Relaxed structures: R3c BiFeO3(11-20) on Pnma SrSnO3(001)

1 cell of BiFeO3(11-20) on 1 of SrSnO3(001), with [1-10-1] along [100]; the film is strained by +2.8% and +2.1% in the plane and −1.8% along its normal. The learned potential PET-MAD placed the film on the substrate, for up to three pairs of terminations. DFT then relaxed up to 6 Å on each side of the interface, with the rest of the substrate held and the rest of the film rigid, and the same atoms of each slab alone.

The interface (14 Bi, 14 Fe, 84 O, 14 Sn and 14 Sr atoms), relaxed in r2SCAN+rVV10:
140
Lattice="5.7189 0 0 0 8.081 0 0 0 51.84" pbc="T T F"
O 1.72 4.113 6.648
O 1.72 8.008 6.648
O 5.391 2.02 7.225
Sr 2.829 2.022 7.365
Sr 2.865 6.062 7.567
Sn 0.104 0.051 7.733
Sn 0.104 3.989 7.732
O 5.427 6.061 7.824
O 4.044 0.218 8.786
O 4.045 3.822 8.787
O 1.123 0.256 9.454
O 1.123 3.783 9.454
O 2.738 6.06 10.099
Sn 2.858 -0.001 10.494
Sr 5.521 2.021 10.547
Sn 2.857 4.04 10.494
Sr 0.133 6.061 10.545
O 2.976 2.02 10.882
O 4.475 4.323 11.752
O 4.475 7.799 11.752
O 1.615 4.323 12.127
O 1.615 7.799 12.127
O 0.071 2.02 12.989
Sr 3.007 6.061 13.34
Sn 0 0 13.369
Sr 2.712 2.02 13.398
Sn 0 4.04 13.369
O 5.648 6.061 13.749
O 4.103 0.282 14.611
O 4.103 3.758 14.611
O 1.244 0.282 14.986
O 1.244 3.758 14.986
O 2.789 6.061 15.848
Sn 2.859 0 16.228
Sr 5.571 2.02 16.199
Sn 2.859 4.04 16.228
Sr 0.148 6.061 16.257
O 2.93 2.02 16.609
O 4.475 4.323 17.47
O 4.475 7.799 17.47
O 1.615 4.323 17.845
O 1.615 7.799 17.845
O 0.071 2.02 18.707
Sn 0 0 19.087
Sr 2.712 2.02 19.116
Sn 0 4.04 19.087
Sr 3.007 6.061 19.058
O 5.648 6.061 19.468
O 4.103 0.282 20.329
O 4.103 3.758 20.329
O 1.244 0.287 20.698
O 1.247 3.736 20.68
O 2.76 6.06 21.538
Sr 5.566 2.009 21.885
Sn 2.847 4.04 21.931
Sn 2.852 8.074 21.944
Sr 0.146 6.046 21.96
O 2.953 2.019 22.317
O 4.415 4.361 23.221
O 4.474 7.741 23.154
O 1.557 4.331 23.483
O 1.611 7.825 23.568
O 5.676 2.002 24.378
Sn 5.674 0.004 24.776
Sr 2.817 2.025 24.827
Sn 5.71 4.022 24.77
Sr 2.97 6.051 24.791
O 0.042 6.044 25.2
O 3.978 0.127 25.942
O 4.19 3.816 26.133
O 1.395 3.613 26.19
O 1.115 0.157 26.469
O 2.58 6.016 27.287
Fe 2.956 0.019 27.542
Fe 2.921 4.095 27.541
Bi 0.423 6.296 27.626
Bi 0.404 2.269 27.686
O 2.59 1.964 27.922
O 1.1 4.127 28.754
O 4.32 7.689 28.833
O 1.46 7.69 29.086
O 3.973 4.083 29.161
O 5.473 1.958 30.015
Fe 0.005 0.05 30.314
Bi 3.225 2.314 30.308
Bi 3.197 6.369 30.307
Fe 0.016 4.112 30.356
O 5.447 6.011 30.675
O 3.894 0.073 31.42
O 1.464 3.63 31.57
O 4.315 3.638 31.807
O 1.046 0.054 31.935
O 2.599 6.008 32.698
Fe 2.875 4.107 33.033
Bi 0.35 6.342 33.046
Fe 2.876 0.065 33.074
Bi 0.349 2.3 33.062
O 2.595 1.966 33.409
O 1.047 4.097 34.172
O 4.337 7.709 34.297
O 1.474 7.713 34.536
O 3.905 4.095 34.664
O 5.459 1.968 35.428
Fe 0.015 0.067 35.763
Bi 3.209 2.301 35.776
Fe 0.017 4.106 35.804
Bi 3.209 6.34 35.792
O 5.454 6.006 36.139
O 3.906 0.056 36.902
O 1.478 3.669 37.027
O 4.333 3.673 37.266
O 1.046 0.054 37.394
O 2.599 6.008 38.158
Fe 2.876 0.065 38.534
Bi 0.349 2.3 38.522
Fe 2.875 4.107 38.492
Bi 0.35 6.342 38.506
O 2.595 1.966 38.868
O 1.047 4.097 39.632
O 4.337 7.709 39.757
O 1.476 7.71 39.975
O 3.933 4.056 40.112
O 5.421 1.888 40.809
Bi 3.266 2.145 41.107
Fe 5.683 4.138 41.23
Bi 3.243 6.293 41.185
Fe 0.043 0.006 41.253
O 5.456 6.021 41.534
O 3.92 0.045 42.392
O 1.318 3.441 42.385
O 4.378 3.585 42.747
O 1.027 0.238 42.851
O 2.587 5.803 43.325
Fe 2.747 3.966 43.649
Fe 2.727 0.318 43.787
Bi 0.384 2.417 44.056
O 2.616 2.114 44.234
Bi 0.738 6.296 44.312
O 1.282 4.22 44.942
O 2.099 7.549 45.27

The strained slab of R3c BiFeO3(11-20) alone (14 Bi, 14 Fe and 42 O atoms), relaxed in r2SCAN+rVV10:
70
Lattice="5.7189 0 0 0 8.081 0 0 0 32" pbc="T T F"
O 1.972 3.445 6.462
O 1.171 0.181 6.815
Bi 0.662 2.2 7.483
O 2.637 6.133 7.465
Bi 0.331 6.451 7.732
Fe 2.692 4.326 7.915
Fe 2.756 7.969 8.057
O 2.531 1.758 8.459
O 1.05 4.342 8.93
O 4.415 7.601 8.959
O 3.921 4.093 9.386
O 1.365 7.454 9.377
O 5.455 1.955 10.23
Fe 5.664 0.064 10.544
Fe 0.028 4.041 10.495
Bi 3.233 2.279 10.569
Bi 3.241 6.167 10.676
O 5.407 5.957 10.98
O 3.884 0.028 11.619
O 1.45 3.634 11.769
O 1.023 0.04 12.148
O 4.315 3.697 12.059
O 2.577 5.994 12.912
Fe 2.852 4.093 13.247
Fe 2.854 0.051 13.288
Bi 0.327 2.285 13.276
Bi 0.327 6.327 13.26
O 2.572 1.952 13.623
O 1.024 4.082 14.386
O 4.315 7.695 14.511
O 1.452 7.699 14.75
O 3.883 4.08 14.878
O 5.436 1.953 15.642
Fe 5.712 0.052 15.976
Bi 3.187 2.287 15.99
Fe 5.713 4.091 16.017
Bi 3.186 6.325 16.006
O 5.432 5.992 16.352
O 3.884 0.042 17.116
O 1.455 3.654 17.24
O 4.311 3.659 17.48
O 1.023 0.04 17.608
O 2.577 5.994 18.372
Fe 2.854 0.051 18.747
Bi 0.327 2.285 18.735
Fe 2.852 4.093 18.706
Bi 0.327 6.327 18.719
O 2.572 1.952 19.082
O 1.024 4.082 19.845
O 4.315 7.695 19.97
O 1.453 7.696 20.189
O 3.91 4.042 20.326
O 5.399 1.873 21.023
Bi 3.243 2.131 21.32
Fe 5.661 4.123 21.444
Bi 3.22 6.278 21.399
Fe 0.02 8.072 21.467
O 5.434 6.006 21.748
O 3.898 0.031 22.605
O 1.295 3.427 22.599
O 4.355 3.571 22.96
O 1.004 0.223 23.064
O 2.565 5.789 23.538
Fe 2.724 3.952 23.863
Fe 2.704 0.303 24
Bi 0.362 2.403 24.27
O 2.594 2.099 24.448
Bi 0.715 6.282 24.526
O 1.259 4.205 25.155
O 2.077 7.534 25.484

The strained slab of R3c BiFeO3(11-20) alone (14 Bi, 14 Fe and 42 O atoms), relaxed in r2SCAN+rVV10:
70
Lattice="5.7189 0 0 0 8.081 0 0 0 32" pbc="T T F"
O 1.902 4.058 6.599
O 5.001 3.93 6.764
O 2.666 6.743 6.952
Bi 0.805 5.79 7.323
Bi 0.646 2.562 7.668
Fe 3.434 3.79 7.683
O 3.054 1.93 7.982
Fe 3.02 0.037 8.093
O 1.068 4.267 8.975
O 4.475 7.539 9.103
O 1.627 7.783 9.324
O 3.955 4.175 9.471
O 5.492 1.979 10.099
Fe 0.121 0.04 10.42
Bi 3.311 2.245 10.592
Fe 0.014 4.108 10.598
Bi 3.282 6.322 10.612
O 5.468 5.987 11.024
O 3.9 0.138 11.665
O 1.453 3.603 11.8
O 4.315 3.574 12.05
O 1.029 0.041 12.173
O 2.582 5.995 12.936
Fe 2.859 0.051 13.312
Bi 0.332 2.286 13.3
Fe 2.858 4.093 13.271
Bi 0.333 6.328 13.284
O 2.578 1.952 13.647
O 1.03 4.083 14.41
O 4.32 7.696 14.535
O 1.457 7.7 14.775
O 3.888 4.081 14.902
O 5.442 1.954 15.666
Fe 5.717 0.053 16.001
Bi 3.192 2.288 16.014
Fe 0 4.092 16.042
Bi 3.192 6.326 16.03
O 5.437 5.993 16.377
O 3.889 0.043 17.14
O 1.461 3.655 17.265
O 4.316 3.659 17.504
O 1.029 0.041 17.632
O 2.582 5.995 18.396
Fe 2.858 4.093 18.731
Bi 0.333 6.328 18.744
Fe 2.859 0.051 18.772
Bi 0.332 2.286 18.76
O 2.578 1.952 19.107
O 1.03 4.083 19.87
O 4.32 7.696 19.995
O 1.402 7.682 20.194
O 3.862 4.178 20.377
O 5.496 2.01 21.064
Fe 5.688 0.152 21.405
Bi 3.213 2.308 21.444
Bi 3.246 6.338 21.441
Fe 0.087 4.045 21.578
O 5.413 5.957 21.851
O 3.979 0.066 22.553
O 1.665 3.697 22.618
O 1.046 0.092 22.945
O 4.449 3.489 22.973
Fe 2.995 4.075 23.941
O 2.958 5.972 23.978
Bi 0.603 6.502 24.153
Fe 3.526 7.762 24.33
Bi 0.817 1.736 24.601
O 2.059 0.118 25.178
O 5.076 7.889 25.236
O 2.356 3.077 25.265

The interface (14 Bi, 14 Fe, 84 O, 14 Sn and 14 Sr atoms), relaxed in r2SCAN+rVV10:
140
Lattice="5.7189 0 0 0 8.081 0 0 0 51.84" pbc="T T F"
O 3.877 4.15 6.584
O 1.741 7.946 6.686
O 0.167 2.074 7.349
Sr 2.769 2.086 7.482
Sr 2.857 6.077 7.677
Sn 0.165 0.056 7.814
Sn 5.439 4.011 7.774
O 5.6 6.061 8.02
O 4.072 0.272 8.794
O 1.373 3.887 9.084
O 4.222 3.526 9.259
O 1.148 0.187 9.556
O 2.856 6.059 10.204
Sn 2.881 0.006 10.588
Sr 5.653 2.052 10.622
Sn 2.849 4.03 10.602
Sr 0.142 6.07 10.63
O 2.812 2.007 11.013
O 4.475 4.323 11.848
O 4.475 7.799 11.848
O 1.615 4.323 12.223
O 1.615 7.799 12.223
O 0.071 2.02 13.084
Sr 3.007 6.061 13.436
Sn 0 0 13.465
Sr 2.712 2.02 13.494
Sn 0 4.04 13.465
O 5.648 6.061 13.845
O 4.103 0.282 14.707
O 4.103 3.758 14.707
O 1.244 0.282 15.082
O 1.244 3.758 15.082
O 2.789 6.061 15.944
Sn 2.859 0 16.324
Sr 5.571 2.02 16.295
Sn 2.859 4.04 16.324
Sr 0.148 6.061 16.353
O 2.93 2.02 16.704
O 4.475 4.323 17.566
O 4.475 7.799 17.566
O 1.615 4.323 17.941
O 1.615 7.799 17.941
O 0.071 2.02 18.803
Sn 0 0 19.183
Sr 2.712 2.02 19.212
Sn 0 4.04 19.183
Sr 3.007 6.061 19.154
O 5.648 6.061 19.563
O 4.103 0.282 20.425
O 4.103 3.758 20.425
O 1.235 0.272 20.806
O 1.257 3.737 20.758
O 2.861 6.066 21.63
Sr 5.566 2.024 21.983
Sn 2.839 4.049 22.022
Sn 2.857 8.078 22.038
Sr 0.08 6.069 22.056
O 2.903 2.026 22.419
O 4.471 7.837 23.293
O 4.339 4.297 23.423
O 1.47 4.456 23.47
O 1.623 7.745 23.64
O 0.144 2.038 24.466
Sn 0.038 0.017 24.87
Sr 2.801 2.029 24.936
Sn 0.071 4.038 24.878
Sr 2.928 5.995 24.903
O 5.587 6.086 25.3
O 1.674 3.908 26.149
O 4.233 0.429 26.183
O 1.352 0.293 26.442
O 4.49 3.86 26.446
O 3.149 6.116 27.409
Bi 5.341 1.735 27.721
Fe 2.784 3.986 27.677
Bi 5.306 5.828 27.725
Fe 2.793 8.029 27.66
O 3.116 2.029 28.049
O 4.711 7.952 28.785
O 1.429 4.419 28.969
O 4.298 4.387 29.148
O 1.828 7.984 29.333
O 0.281 2.045 30.068
Bi 2.525 1.731 30.422
Fe 0.017 3.955 30.399
Bi 2.53 5.745 30.413
Fe 0.023 8.004 30.446
O 0.295 6.1 30.774
O 1.824 3.94 31.539
O 4.277 0.392 31.647
O 1.412 0.401 31.923
O 4.692 3.967 32.029
O 3.139 6.094 32.793
Bi 5.388 5.761 33.141
Fe 2.863 7.996 33.128
Bi 5.389 1.722 33.157
Fe 2.862 3.957 33.169
O 3.143 2.056 33.504
O 4.691 8.006 34.267
O 1.401 4.393 34.392
O 4.264 4.389 34.631
O 1.833 8.008 34.759
O 0.279 2.054 35.523
Bi 2.529 1.72 35.871
Fe 0.004 3.955 35.858
Bi 2.529 5.763 35.887
Fe 0.002 7.997 35.899
O 0.283 6.096 36.233
O 1.832 3.965 36.997
O 4.26 0.353 37.121
O 1.405 0.349 37.361
O 4.692 3.967 37.489
O 3.139 6.094 38.253
Bi 5.389 1.722 38.617
Fe 2.862 3.957 38.628
Bi 5.388 5.761 38.6
Fe 2.863 7.996 38.587
O 3.143 2.056 38.963
O 4.691 8.006 39.727
O 1.401 4.393 39.851
O 4.247 4.425 40.098
O 1.813 7.98 40.186
O 0.203 2.176 40.837
Bi 2.364 1.864 41.157
Bi 2.444 5.816 41.286
Fe 5.586 3.988 41.426
Fe 5.577 7.894 41.399
O 0.239 6.035 41.691
O 1.675 3.892 42.483
O 1.174 0.651 42.617
O 4.278 0.295 42.722
O 4.548 3.542 43.05
O 2.528 6.349 43.543
Fe 2.406 0.077 43.946
Fe 2.86 3.535 43.943
Bi 5.311 1.55 44.105
O 3.083 1.717 44.533
Bi 0.702 5.712 44.485
O 0.944 7.769 45.114
O 2.079 4.363 45.336

The strained slab of R3c BiFeO3(11-20) alone (14 Bi, 14 Fe and 42 O atoms), relaxed in r2SCAN+rVV10:
70
Lattice="5.7189 0 0 0 8.081 0 0 0 32" pbc="T T F"
O 3.845 8.029 6.5
O 0.749 0.08 6.657
O 3.097 5.331 6.824
Bi 4.946 6.295 7.226
Fe 2.313 0.229 7.578
Bi 5.103 1.446 7.557
O 2.696 2.087 7.878
Fe 2.734 3.978 7.986
O 4.684 7.83 8.873
O 1.282 4.566 8.996
O 4.132 4.333 9.211
O 1.795 7.925 9.367
O 0.261 2.043 9.996
Fe 5.634 3.982 10.314
Bi 2.44 1.775 10.488
Bi 2.472 5.782 10.507
Fe 0.019 7.992 10.494
O 0.285 6.113 10.919
O 1.854 3.882 11.558
O 4.299 0.416 11.696
O 1.437 0.446 11.945
O 4.723 3.979 12.067
O 3.17 6.106 12.831
Bi 5.42 1.734 13.195
Fe 2.893 3.969 13.207
Bi 5.419 5.773 13.179
Fe 2.894 8.008 13.165
O 3.174 2.068 13.542
O 4.723 8.018 14.305
O 1.432 4.405 14.43
O 4.295 4.401 14.669
O 1.864 8.02 14.797
O 0.31 2.066 15.561
Bi 2.56 1.732 15.909
Fe 0.035 3.967 15.895
Bi 2.561 5.775 15.925
Fe 0.034 8.009 15.936
O 0.315 6.108 16.271
O 1.863 3.978 17.035
O 4.291 0.365 17.159
O 1.436 0.361 17.399
O 4.723 3.979 17.527
O 3.17 6.106 18.291
Bi 5.419 5.773 18.638
Fe 2.894 8.008 18.625
Bi 5.42 1.734 18.654
Fe 2.893 3.969 18.666
O 3.174 2.068 19.001
O 4.723 8.018 19.764
O 1.432 4.405 19.889
O 4.278 4.437 20.136
O 1.844 7.992 20.224
O 0.234 2.188 20.874
Bi 2.395 1.876 21.195
Bi 2.475 5.829 21.324
Fe 5.608 7.906 21.437
Fe 5.617 4 21.464
O 0.27 6.047 21.729
O 1.707 3.904 22.521
O 1.205 0.663 22.655
O 4.309 0.307 22.76
O 4.58 3.554 23.087
O 2.559 6.361 23.581
Fe 2.437 0.089 23.983
Fe 2.891 3.547 23.98
Bi 5.342 1.563 24.143
Bi 0.733 5.724 24.523
O 3.114 1.729 24.571
O 0.975 7.781 25.152
O 2.11 4.375 25.374
